Relaxed structures from a DFT study of Mg on Zn's site next to interstitial O in InGaZnO4 (P2/m); Ga and Zn ordered in rows

They can include metastable forms, forms that only their symmetry keeps from distorting, and reference structures, such as a clean host or a free molecule. Many lattices were held, and may come from another functional. Learned potentials proposed many of the starting structures, and made any amorphous part.

A supercell with the defect (24 Ga, 24 In, 1 Mg, 97 O and 23 Zn atoms, charge +1, net moment 1 μB), relaxed in HSE06:
169
Lattice="-6.6269 -7.6318 8.5523 -6.6422 7.5823 -8.6074 -3.3892 -9.5682 -8.6349" pbc="T T T"
Mg -10.067 -2.003 -16.914
O -9.962 -1.945 -14.912
O -13.363 -5.808 -12.811
O -6.709 -5.775 -12.797
O -8.356 -2.915 -12.779
O -9.998 -0.069 -12.782
O -10.007 -5.77 -12.675
O -11.645 -2.923 -12.668
O -8.314 2.825 -12.646
In -11.68 -4.844 -11.675
In -8.362 -4.827 -11.67
In -10.004 -1.975 -11.662
In -8.336 0.901 -11.65
In -6.695 -1.942 -11.643
O -11.712 -6.763 -10.691
O -6.731 -3.863 -10.666
O -8.374 -1.014 -10.652
O -8.362 -6.737 -10.564
O -10.012 -3.876 -10.55
Zn -11.682 -6.747 -8.702
Zn -5.016 -6.725 -8.726
Zn -6.69 -3.866 -8.682
Zn -8.332 -0.994 -8.672
Ga -8.359 -6.748 -8.621
Ga -10.019 -3.897 -8.614
Ga -5.041 -0.988 -8.592
Ga -6.681 1.876 -8.583
O -13.412 -7.741 -8.497
O -6.734 -7.726 -8.475
O -8.402 -4.864 -8.422
O -10.064 -1.999 -8.397
O -6.72 3.769 -8.436
O -9.968 -7.658 -8.323
O -11.629 -4.807 -8.321
O -4.987 -4.797 -8.31
O -6.631 -1.929 -8.306
O -8.282 0.949 -8.288
O -13.364 -9.606 -6.47
O -6.746 -9.593 -6.453
O -15 -6.761 -6.459
O -8.372 -6.765 -6.481
O -10.032 -3.921 -6.478
O -3.402 -3.898 -6.459
O -5.07 -0.992 -6.455
O -9.951 -9.557 -6.375
O -11.603 -6.705 -6.374
O -13.249 -3.837 -6.351
O -11.676 -1.044 -6.392
O -8.25 -0.948 -6.36
O -6.702 1.866 -6.438
O -8.349 4.682 -6.412
O -4.968 -6.677 -6.317
O -6.61 -3.816 -6.344
O -9.926 1.892 -6.318
O -4.927 4.77 -6.288
Ga -8.336 -10.513 -6.161
Ga -9.984 -7.673 -6.175
Ga -11.639 -4.824 -6.161
Ga -14.939 -10.554 -6.146
Zn -11.67 -10.529 -6.092
Zn -13.311 -7.685 -6.069
Zn -6.671 -7.67 -6.067
Ga -3.339 -7.608 -6.096
Zn -8.32 -4.825 -6.087
Ga -5.008 -4.8 -6.143
Zn -9.945 -1.978 -6.147
Zn -3.38 -1.952 -6.13
Ga -6.652 -1.933 -6.145
Ga -8.299 0.932 -6.134
Zn -5.078 -10.544 -6.022
Zn -4.999 0.938 -6.041
Zn -6.64 3.794 -6.024
O -10 -13.247 -4.181
O -8.344 -10.512 -4.219
O -9.995 -7.671 -4.232
O -11.647 -4.823 -4.221
O -5.019 -4.809 -4.197
O -9.849 -2.009 -4.155
O -13.309 -1.932 -4.209
O -6.663 -1.945 -4.203
O -8.324 0.913 -4.191
O -11.654 -10.495 -4.108
O -13.292 -7.663 -4.087
O -6.65 -7.657 -4.081
O -8.287 -4.819 -4.1
O -3.433 -1.986 -4.141
O -4.962 0.941 -4.055
O -11.668 0.878 -4.047
In -11.502 -1.09 -3.291
In -1.81 -1.046 -3.266
In -11.69 -12.396 -3.117
In -8.345 -12.396 -3.088
In -10.002 -9.567 -3.108
In -6.681 -9.565 -3.087
In -11.645 -6.722 -3.096
In -8.326 -6.727 -3.103
In -5.015 -6.707 -3.082
In -13.295 -3.873 -3.077
In -9.95 -3.9 -3.096
In -6.662 -3.852 -3.09
In -3.375 -3.862 -3.057
In -8.288 -0.998 -3.07
In -5.025 -0.986 -3.068
In -6.644 1.879 -3.061
In -9.97 1.86 -3.049
In -3.325 1.892 -3.029
O -11.679 -14.324 -2.17
O -6.704 -11.47 -2.078
O -8.355 -8.631 -2.088
O -9.988 -5.798 -2.087
O -3.384 -5.764 -2.054
O -11.611 -2.927 -2.14
O -5.032 -2.903 -2.062
O -6.669 -0.035 -2.064
O -8.397 -14.33 -2.022
O -10.006 -11.465 -1.981
O -11.641 -8.619 -1.974
O -13.298 -5.765 -1.975
O -6.664 -5.757 -1.956
O -8.304 -2.91 -1.959
O -1.709 -2.827 -1.977
O -9.98 -0.076 -1.998
O -3.3 -0.064 -1.984
O -5.019 -8.602 -1.947
O -13.058 -0.688 -1.752
Ga -8.369 -14.338 -0.062
Zn -6.684 -11.467 -0.095
Zn -8.336 -8.614 -0.122
Zn -9.98 -5.758 -0.104
Zn -3.347 -5.733 -0.072
Zn -11.62 -2.881 -0.14
Zn -4.984 -2.875 -0.08
Zn -6.642 -0.024 -0.075
Ga -10.015 -11.499 -0.044
Ga -5.023 -8.606 -0.027
Ga -6.672 -5.751 -0.039
Ga -8.336 -2.897 -0.019
Ga -1.698 -2.864 -0.016
Ga -9.974 -0.051 -0.034
Ga -3.327 -0.037 -0.022
O -8.394 -12.465 0.141
O -10.046 -9.604 0.181
O -11.697 -6.734 0.162
O -5.073 -6.73 0.225
O -6.713 -3.878 0.208
O -8.365 -1.011 0.16
O -9.945 -15.251 0.32
O -6.624 -9.515 0.317
O -8.258 -6.681 0.316
O -9.935 -3.824 0.274
O -3.277 -3.8 0.297
O -11.553 -0.963 0.339
O -1.74 -1.005 0.263
O -4.927 -0.934 0.286
O -8.363 -2.889 2.121
O -6.695 -5.747 2.222
O -4.897 -2.821 2.246
O -8.269 -8.576 2.299
O -9.897 -5.713 2.256
Ga -6.646 -9.541 2.416
Ga -8.291 -6.687 2.417
Zn -8.319 -12.415 2.528
Zn -4.99 -6.681 2.516
Ga -9.945 -3.831 2.45
Zn -6.635 -3.781 2.46
Ga -3.304 -3.809 2.488
O -8.275 -6.726 4.4
In -6.645 -5.573 5.311
O -7.064 -7.11 6.867
